Relaxed crystal structures

Ta4RuC3 (R-3m), relaxed in r2SCAN:
{"group": "R-3m", "cell": {"a": 3.104, "c": 35.838}, "sites": [["Ru", "3a", 0, 0, 0], ["Ta", "6c", 0, 0, 0.1295], ["Ta", "6c", 0, 0, 0.3923], ["C", "6c", 0, 0, 0.2401], ["C", "3b", 0, 0, 0.5]]}

Ta4RuC3 (R-3m), relaxed in PBE:
{"group": "R-3m", "cell": {"a": 3.116, "c": 35.988}, "sites": [["Ru", "3a", 0, 0, 0], ["Ta", "6c", 0, 0, 0.1296], ["Ta", "6c", 0, 0, 0.3925], ["C", "6c", 0, 0, 0.24], ["C", "3b", 0, 0, 0.5]]}

Ta4RuC3 (P3m1), relaxed in r2SCAN:
{"group": "P3m1", "cell": {"a": 3.105, "c": 11.931}, "sites": [["Ru", "1c", "2/3", "1/3", 0], ["Ta", "1a", 0, 0, 0.1806], ["C", "1c", "2/3", "1/3", 0.2848], ["Ta", "1b", "1/3", "2/3", 0.3905], ["C", "1a", 0, 0, 0.5033], ["Ta", "1c", "2/3", "1/3", 0.6153], ["C", "1b", "1/3", "2/3", 0.7237], ["Ta", "1a", 0, 0, 0.8278]]}

V4RuC3 (R-3m), relaxed in r2SCAN:
{"group": "R-3m", "cell": {"a": 2.883, "c": 33.799}, "sites": [["Ru", "3a", 0, 0, 0], ["V", "6c", 0, 0, 0.1301], ["V", "6c", 0, 0, 0.3951], ["C", "6c", 0, 0, 0.2394], ["C", "3b", 0, 0, 0.5]]}

GdTa3C4 (R-3m), relaxed in r2SCAN:
{"group": "R-3m", "cell": {"a": 3.222, "c": 32.502}, "sites": [["Gd", "3a", 0, 0, 0], ["C", "6c", 0, 0, 0.1278], ["C", "6c", 0, 0, 0.3845], ["Ta", "6c", 0, 0, 0.246], ["Ta", "3b", 0, 0, 0.5]]}

GdW3C4 (R3m), relaxed in r2SCAN:
{"group": "R3m", "cell": {"a": 3.025, "c": 34.94}, "sites": [["Gd", "3a", 0, 0, 0], ["C", "3a", 0, 0, 0.3804], ["C", "3a", 0, 0, 0.4565], ["C", "3a", 0, 0, 0.5349], ["C", "3a", 0, 0, 0.6119], ["W", "3a", 0, 0, 0.7482], ["W", "3a", 0, 0, 0.8292], ["W", "3a", 0, 0, 0.9102]]}

Ta4RuC3 (P-6m2), relaxed in r2SCAN:
{"group": "P-6m2", "cell": {"a": 3.096, "c": 12.104}, "sites": [["Ru", "1e", "2/3", "1/3", 0], ["Ta", "2g", 0, 0, 0.1742], ["C", "2h", "1/3", "2/3", 0.2758], ["Ta", "2i", "2/3", "1/3", 0.382], ["C", "1b", 0, 0, 0.5]]}

Ta3RuC3 (P4/mmm), relaxed in r2SCAN:
{"group": "P4/mmm", "cell": {"a": 3.112, "c": 8.423}, "sites": [["Ru", "1a", 0, 0, 0], ["C", "2g", 0, 0, 0.2468], ["Ta", "2h", 0.5, 0.5, 0.2268], ["Ta", "1b", 0, 0, 0.5], ["C", "1d", 0.5, 0.5, 0.5]]}

Ti3RuC3 (P4/mmm), relaxed in r2SCAN:
{"group": "P4/mmm", "cell": {"a": 3.04, "c": 8.308}, "sites": [["Ru", "1a", 0, 0, 0], ["C", "2g", 0, 0, 0.2426], ["Ti", "2h", 0.5, 0.5, 0.2456], ["Ti", "1b", 0, 0, 0.5], ["C", "1d", 0.5, 0.5, 0.5]]}
